Relaxed structures: P-43m Cu3NbSe4(110) on I-42d CuGaS2(101)

2 cells of Cu3NbSe4(110) on 3 of CuGaS2(101), with [1-1-1] along [1-3-1]; the film is strained by +4.3% and +0.1% in the plane and −1.0% along its normal. The learned potential PET-MAD placed the film on the substrate, for up to three pairs of terminations. DFT then relaxed up to 6 Å on each side of the interface, with the rest of the substrate held and the rest of the film rigid, and the same atoms of each slab alone.

The interface (66 Cu, 30 Ga, 12 Nb, 60 S and 48 Se atoms), relaxed in r2SCAN+rVV10:
216
Lattice="7.9583 5.8653 0 -7.9583 5.8653 0 0 0 60.48" pbc="T T F"
S -1.647 1.563 6.516
S -4.299 7.428 6.516
S 1.006 7.428 6.516
Cu -0.073 0.267 7.07
Cu -2.726 6.132 7.07
Cu 2.58 6.132 7.07
Cu -0.305 2.854 7.723
Cu -2.958 8.719 7.723
Cu 2.348 8.719 7.723
S -6.537 4.95 8.022
S -1.231 4.95 8.022
S 4.074 4.95 8.022
Ga -5.22 6.821 8.473
Ga 0.085 6.821 8.473
Ga 5.391 6.821 8.473
S 1.361 2.685 9.179
S -1.292 8.55 9.179
S 4.013 8.55 9.179
Ga -2.66 4.486 9.768
Ga 2.645 4.486 9.768
Ga -0.008 10.351 9.768
S -3.987 6.245 10.353
S 1.318 6.245 10.353
S 6.624 6.245 10.353
Cu 0.001 2.138 10.93
Cu -2.652 8.004 10.93
Cu 2.654 8.004 10.93
S -1.324 3.899 11.53
S 3.982 3.899 11.53
S 1.329 9.764 11.53
Cu -5.306 5.665 12.121
Cu 0 5.665 12.121
Cu 5.306 5.665 12.121
S 1.326 1.565 12.71
S -1.326 7.43 12.71
S 3.979 7.43 12.71
Ga -2.653 3.332 13.304
Ga 2.653 3.332 13.304
Ga 0 9.197 13.304
S -3.982 5.098 13.896
S 1.324 5.098 13.896
S 6.629 5.098 13.896
Ga 0 0.999 14.487
Ga -2.653 6.865 14.487
Ga 2.653 6.865 14.487
S -1.326 2.767 15.081
S -3.979 8.632 15.081
S 1.326 8.632 15.081
Cu -5.306 4.532 15.67
Cu 0 4.532 15.67
Cu 5.306 4.532 15.67
S -6.629 6.298 16.261
S -1.324 6.298 16.261
S 3.982 6.298 16.261
Cu -2.653 2.199 16.853
Cu 2.653 2.199 16.853
Cu 0 8.065 16.853
S -3.979 3.964 17.442
S 1.326 3.964 17.442
S -1.326 9.83 17.442
Ga -2.653 5.732 18.036
Ga 2.653 5.732 18.036
Ga 0 11.597 18.036
S -1.329 1.633 18.627
S -3.982 7.498 18.627
S 1.324 7.498 18.627
Ga 0 3.399 19.219
Ga -2.653 9.264 19.219
Ga 2.653 9.264 19.219
S -6.632 5.166 19.813
S -1.326 5.166 19.813
S 3.979 5.166 19.813
Cu -5.306 6.931 20.402
Cu 0 6.932 20.402
Cu 5.306 6.931 20.402
S 1.329 2.832 20.993
S -1.324 8.698 20.993
S 3.982 8.698 20.993
Cu -2.653 4.599 21.585
Cu 2.653 4.599 21.585
Cu 0 10.464 21.585
S -3.979 6.364 22.174
S 1.326 6.364 22.174
S 6.632 6.364 22.174
Ga 0 2.266 22.768
Ga -2.653 8.131 22.768
Ga 2.653 8.131 22.768
S -1.329 4.032 23.359
S 3.977 4.032 23.359
S 1.324 9.898 23.359
Ga 0.008 5.798 23.92
Ga -5.301 5.786 23.953
Ga 5.325 5.792 23.983
S -1.298 7.563 24.515
S 1.32 1.692 24.561
S 3.985 7.554 24.55
Cu -2.652 3.459 25.131
Cu -0.016 9.357 25.142
Cu 2.689 3.434 25.183
S -4.01 5.201 25.742
S 1.349 5.249 25.665
S 6.641 5.256 25.789
Cu -2.544 6.851 26.27
Cu 0.014 1.174 26.405
Cu 2.738 6.964 26.382
S -3.716 8.757 26.776
S -1.362 2.936 26.941
S 1.324 8.701 26.866
Ga -0.043 4.749 27.418
Ga -5.366 4.63 27.512
Ga 5.328 4.79 27.655
Ga 2.356 2.409 27.801
S -1.419 6.344 28.156
S -6.659 6.392 28.199
S 3.971 6.492 28.251
Ga -0.097 8.133 28.568
Ga -2.785 2.48 28.709
S 1.724 4.272 28.815
S -1.229 9.933 29.308
S -4.17 4.172 29.398
Se -1.087 1.953 30.48
Cu 0.684 3.474 30.496
Se 0.786 7.62 30.745
Cu 2.032 9.619 30.762
Nb -0.701 9.455 32.014
Se 5.129 4.843 32.2
Se -6.849 5.235 32.397
Cu -0.648 6.315 32.421
Nb -0.998 3.457 32.47
Se 1.138 4.673 32.47
Se -2.751 5.091 32.458
Cu 6.897 6.396 32.52
Se -0.787 8.057 34.094
Cu -2.778 9.433 34.199
Cu 1.112 9.511 34.215
Cu -2.931 3.56 34.343
Se -4.815 7.922 34.309
Se 3.069 7.975 34.268
Se -1.022 1.998 34.446
Cu 1.03 3.297 34.425
Nb 3.099 3.527 36.262
Se -2.889 4.982 36.263
Se 1.115 4.962 36.263
Se 5.069 4.982 36.263
Cu -4.874 6.459 36.266
Cu 3.085 6.459 36.266
Nb 3.099 9.392 36.262
Se 1.115 10.828 36.263
Se -0.874 2.079 38.224
Cu -2.864 3.517 38.225
Cu 1.115 3.518 38.236
Se -4.856 7.945 38.239
Se -0.874 7.944 38.224
Se 3.102 7.945 38.239
Cu -2.864 9.382 38.225
Cu 1.115 9.383 38.236
Nb -0.88 3.527 40.199
Se -2.864 4.962 40.2
Se 1.09 4.982 40.199
Se 5.094 4.962 40.2
Cu -0.894 6.459 40.203
Cu 7.064 6.459 40.203
Nb -0.88 9.392 40.199
Se 1.09 10.848 40.199
Se -0.877 2.079 42.175
Cu -2.864 3.518 42.172
Cu 1.115 3.517 42.162
Se -4.854 7.944 42.161
Se -0.877 7.945 42.175
Se 3.105 7.945 42.161
Cu -2.864 9.383 42.172
Cu 1.115 9.382 42.162
Nb 3.099 3.527 44.136
Se -2.889 4.982 44.136
Se 1.115 4.962 44.137
Se 5.069 4.982 44.136
Cu -4.874 6.459 44.14
Cu 3.085 6.459 44.14
Nb 3.099 9.392 44.136
Se 1.115 10.828 44.137
Se -0.874 2.079 46.097
Cu -2.864 3.517 46.098
Cu 1.115 3.518 46.109
Se -4.856 7.945 46.112
Se -0.874 7.944 46.097
Se 3.102 7.945 46.112
Cu -2.864 9.382 46.098
Cu 1.115 9.383 46.109
Nb -0.88 3.527 48.072
Se -2.864 4.962 48.073
Se 1.09 4.982 48.073
Se 5.094 4.962 48.073
Cu -0.894 6.459 48.076
Cu 7.064 6.459 48.076
Nb -0.88 9.392 48.072
Se 1.09 10.848 48.073
Se -0.882 2.078 50.046
Cu -2.902 3.464 50.004
Se -0.882 7.943 50.046
Se -4.908 7.96 50.048
Se 3.05 7.96 50.048
Cu -2.902 9.329 50.004
Cu 1.098 3.571 50.064
Cu 1.098 9.436 50.064
Se -2.826 4.973 51.908
Se 5.132 4.973 51.908
Nb 3.089 3.52 52.043
Se 1.173 4.979 52.035
Cu -4.822 6.446 51.987
Cu 3.136 6.446 51.987
Nb 3.089 9.385 52.043
Se 1.173 10.845 52.035
Cu -2.757 3.297 53.523
Cu -2.757 9.162 53.523
Se -4.604 7.854 53.975
Se 3.354 7.854 53.975

The strained slab of P-43m Cu3NbSe4(110) alone (36 Cu, 12 Nb and 48 Se atoms), relaxed in r2SCAN+rVV10:
96
Lattice="7.9583 5.8653 0 -7.9583 5.8653 0 0 0 38.4" pbc="T T F"
Se -0.633 2.006 7.397
Se -0.633 7.871 7.397
Cu 1.212 3.334 7.823
Cu 1.212 9.199 7.823
Nb -0.877 3.527 9.334
Se -2.792 4.999 9.329
Se 5.166 4.999 9.329
Nb -0.877 9.393 9.334
Cu -0.823 6.462 9.392
Cu 7.135 6.462 9.392
Se 1.168 4.986 9.456
Se 1.168 10.852 9.456
Se -0.912 2.103 11.337
Cu -2.866 3.586 11.299
Se -4.849 7.96 11.323
Se -0.912 7.968 11.337
Se 3.11 7.96 11.323
Cu -2.866 9.451 11.299
Cu 1.082 3.485 11.355
Cu 1.082 9.35 11.355
Nb 3.109 3.543 13.294
Se -2.879 4.998 13.295
Se 1.125 4.978 13.296
Se 5.079 4.998 13.295
Cu -4.863 6.474 13.298
Cu 3.095 6.474 13.298
Nb 3.109 9.408 13.294
Se 1.125 10.844 13.296
Se -0.864 2.095 15.256
Cu -2.853 3.533 15.257
Cu 1.126 3.534 15.268
Se -4.846 7.96 15.271
Se -0.864 7.96 15.256
Se 3.113 7.961 15.271
Cu -2.853 9.398 15.257
Cu 1.126 9.399 15.268
Nb -0.87 3.543 17.231
Se -2.854 4.978 17.232
Se 1.1 4.998 17.232
Se 5.104 4.978 17.232
Cu -0.884 6.474 17.235
Cu 7.074 6.474 17.235
Nb -0.87 9.408 17.231
Se 1.1 10.863 17.232
Se -0.867 2.095 19.208
Cu -2.853 3.534 19.205
Cu 1.126 3.533 19.194
Se -4.843 7.96 19.193
Se -0.867 7.96 19.208
Se 3.115 7.96 19.193
Cu -2.853 9.399 19.205
Cu 1.126 9.398 19.194
Nb 3.109 3.543 21.168
Se -2.879 4.998 21.168
Se 1.125 4.978 21.169
Se 5.079 4.998 21.168
Cu -4.863 6.474 21.172
Cu 3.095 6.474 21.172
Nb 3.109 9.408 21.168
Se 1.125 10.844 21.169
Se -0.864 2.095 23.129
Cu -2.853 3.533 23.131
Cu 1.126 3.534 23.141
Se -4.846 7.96 23.144
Se -0.864 7.96 23.129
Se 3.113 7.961 23.144
Cu -2.853 9.398 23.131
Cu 1.126 9.399 23.141
Nb -0.87 3.543 25.105
Se -2.854 4.978 25.106
Se 1.1 4.998 25.105
Se 5.104 4.978 25.106
Cu -0.884 6.474 25.108
Cu 7.074 6.474 25.108
Nb -0.87 9.408 25.105
Se 1.1 10.863 25.105
Cu -2.892 3.479 27.037
Cu -2.892 9.345 27.037
Se -0.872 2.094 27.078
Cu 1.109 3.586 27.096
Se -4.898 7.976 27.08
Se -0.871 7.959 27.078
Se 3.061 7.976 27.08
Cu 1.109 9.452 27.096
Se -2.816 4.989 28.941
Se 5.142 4.989 28.941
Cu -4.812 6.461 29.019
Cu 3.146 6.461 29.019
Nb 3.099 3.535 29.075
Se -6.775 4.995 29.067
Se 1.183 4.995 29.067
Nb 3.099 9.401 29.075
Cu -2.747 3.313 30.555
Cu -2.747 9.178 30.555
Se -4.594 7.869 31.008
Se 3.364 7.869 31.008

The interface (66 Cu, 30 Ga, 12 Nb, 60 S and 48 Se atoms), relaxed in r2SCAN+rVV10:
216
Lattice="7.9583 5.8653 0 -7.9583 5.8653 0 0 0 61.44" pbc="T T F"
S -6.631 5.031 6.975
S -1.326 5.031 6.975
S 3.98 5.031 6.975
S 1.266 2.735 7.963
S -1.387 8.601 7.963
S 3.919 8.601 7.963
Ga -5.686 6.636 8.101
Ga -0.381 6.636 8.101
Ga 4.925 6.636 8.101
Ga -2.661 4.394 8.655
Ga 2.645 4.394 8.655
Ga -0.008 10.259 8.655
S -3.904 6.236 9.384
S 1.401 6.236 9.384
S 6.707 6.236 9.384
Cu 0.099 2.175 9.844
Cu -2.554 8.04 9.844
Cu 2.752 8.04 9.844
S -1.339 3.873 10.485
S 3.967 3.873 10.485
S 1.314 9.738 10.485
Cu -5.339 5.646 11.066
Cu -0.033 5.646 11.066
Cu 5.272 5.646 11.066
S 1.327 1.569 11.678
S -1.326 7.435 11.678
S 3.98 7.435 11.678
Ga -2.653 3.332 12.267
Ga 2.653 3.332 12.267
Ga 0 9.197 12.267
S -3.982 5.098 12.859
S 1.324 5.098 12.859
S 6.629 5.098 12.859
Ga 0 0.999 13.45
Ga -2.653 6.865 13.45
Ga 2.653 6.865 13.45
S -1.326 2.767 14.044
S -3.979 8.632 14.044
S 1.326 8.632 14.044
Cu -5.306 4.532 14.633
Cu 0 4.532 14.633
Cu 5.306 4.532 14.633
S -6.629 6.298 15.225
S -1.324 6.298 15.225
S 3.982 6.298 15.225
Cu -2.653 2.199 15.816
Cu 2.653 2.199 15.816
Cu 0 8.065 15.816
S -3.979 3.964 16.405
S 1.326 3.964 16.405
S -1.326 9.83 16.405
Ga -2.653 5.732 16.999
Ga 2.653 5.732 16.999
Ga 0 11.597 16.999
S -1.329 1.633 17.591
S -3.982 7.498 17.591
S 1.324 7.498 17.591
Ga 0 3.399 18.182
Ga -2.653 9.264 18.182
Ga 2.653 9.264 18.182
S -6.632 5.166 18.776
S -1.326 5.166 18.776
S 3.979 5.166 18.776
Cu -5.306 6.931 19.365
Cu 0 6.932 19.365
Cu 5.306 6.931 19.365
S 1.329 2.832 19.957
S -1.324 8.698 19.957
S 3.982 8.698 19.957
Cu -2.653 4.599 20.548
Cu 2.653 4.599 20.548
Cu 0 10.464 20.548
S -3.979 6.364 21.137
S 1.326 6.364 21.137
S 6.632 6.364 21.137
Ga 0 2.266 21.731
Ga -2.653 8.131 21.731
Ga 2.653 8.131 21.731
S -1.329 4.032 22.323
S 3.977 4.032 22.323
S 1.324 9.898 22.323
Ga -5.306 5.798 22.914
Ga 0 5.798 22.914
Ga 5.306 5.799 22.914
S 1.326 1.701 23.508
S -1.326 7.566 23.508
S 3.979 7.566 23.508
Cu -2.653 3.466 24.097
Cu 2.653 3.466 24.097
Cu 0 9.331 24.097
S -3.95 5.249 24.677
S 1.321 5.225 24.704
S 6.649 5.223 24.671
Cu -0.015 1.148 25.282
Cu -2.612 6.994 25.313
Cu 2.662 6.978 25.273
S 1.384 8.796 25.779
S -1.349 2.905 25.88
S -4.002 8.721 25.892
Ga 5.308 4.621 26.417
Ga -0.003 4.63 26.481
Ga -5.257 4.679 26.459
S -6.651 6.405 27.048
S 4.068 6.435 26.974
S -1.288 6.433 27.105
Ga 0.102 8.189 27.558
Ga -2.602 2.338 27.738
Ga 2.687 2.25 27.717
S -1.302 9.914 28.186
S 1.353 4.054 28.28
S -3.913 4.221 28.268
Cu 2.419 5.972 28.357
Cu -0.008 0.059 28.796
Cu -2.666 6.064 28.869
S 1.616 7.872 29.171
Cu -2.647 8.757 29.4
S -1.515 1.604 29.507
Cu 2.229 10.041 29.637
Cu -0.184 3.318 29.72
S -4.305 7.448 29.681
Cu 0.722 6.748 30.747
Se -1.084 5.249 30.841
Cu -6.022 6.795 30.984
Se 0.445 10.794 31.016
Nb -0.377 0.735 32.726
Se -2.463 1.993 32.769
Se 1.448 2.381 32.849
Cu -0.703 3.631 32.831
Se 1.463 7.771 32.836
Nb -0.682 6.567 32.903
Se -2.433 8.222 32.983
Cu -0.305 9.424 33.025
Se -0.637 5.072 34.844
Se 3.481 5.142 34.813
Se -4.516 5.187 34.778
Cu 1.395 6.439 34.849
Cu -2.552 6.636 34.848
Cu 5.52 6.593 34.785
Cu -6.457 6.707 34.758
Se -0.412 11.1 34.782
Se -2.537 2.2 36.771
Se 1.467 2.18 36.772
Cu -4.522 3.676 36.774
Cu 3.437 3.676 36.774
Nb -4.508 6.61 36.77
Nb 3.451 6.61 36.77
Se 1.467 8.045 36.772
Se -2.537 8.065 36.771
Se -4.504 5.162 38.747
Se -0.522 5.162 38.732
Se 3.454 5.162 38.747
Cu -6.491 6.601 38.744
Cu -2.512 6.6 38.733
Cu 1.467 6.601 38.744
Cu 5.447 6.6 38.733
Se -0.522 11.027 38.732
Nb -0.528 0.745 40.707
Se -2.512 2.18 40.708
Se 1.442 2.2 40.708
Cu -0.542 3.676 40.711
Nb -0.528 6.61 40.707
Se -2.512 8.045 40.708
Se 1.442 8.065 40.708
Cu -0.543 9.541 40.711
Se -4.502 5.162 42.669
Se -0.525 5.162 42.684
Se 3.457 5.162 42.669
Cu -6.491 6.6 42.67
Cu -2.512 6.601 42.681
Cu 1.467 6.6 42.67
Cu 5.447 6.601 42.681
Se -0.525 11.027 42.684
Se -2.537 2.2 44.644
Se 1.467 2.18 44.645
Cu -4.522 3.676 44.648
Cu 3.437 3.676 44.648
Nb -4.508 6.61 44.644
Nb 3.451 6.61 44.644
Se 1.467 8.045 44.645
Se -2.537 8.065 44.644
Se -4.504 5.162 46.62
Se -0.522 5.162 46.605
Se 3.454 5.162 46.62
Cu -6.491 6.601 46.617
Cu -2.512 6.6 46.607
Cu 1.467 6.601 46.617
Cu 5.447 6.6 46.607
Se -0.522 11.027 46.605
Nb -0.528 0.745 48.581
Se -2.512 2.18 48.582
Se 1.442 2.2 48.581
Cu -0.542 3.676 48.584
Nb -0.528 6.61 48.581
Se -2.512 8.045 48.582
Se 1.442 8.065 48.581
Cu -0.543 9.541 48.584
Cu -2.55 6.547 50.513
Cu 5.408 6.547 50.513
Se -4.556 5.178 50.556
Se -0.53 5.161 50.554
Se 3.402 5.178 50.556
Cu -6.508 6.653 50.572
Cu 1.45 6.653 50.572
Se -0.53 11.026 50.554
Se -2.474 2.191 52.417
Se -2.474 8.056 52.417
Se 1.525 2.197 52.543
Cu -4.47 3.663 52.495
Cu 3.488 3.663 52.495
Se 1.525 8.062 52.543
Nb -4.518 6.603 52.551
Nb 3.441 6.603 52.551
Cu -2.405 6.38 54.031
Cu 5.553 6.38 54.031
Se -4.252 5.071 54.484
Se 3.706 5.071 54.484
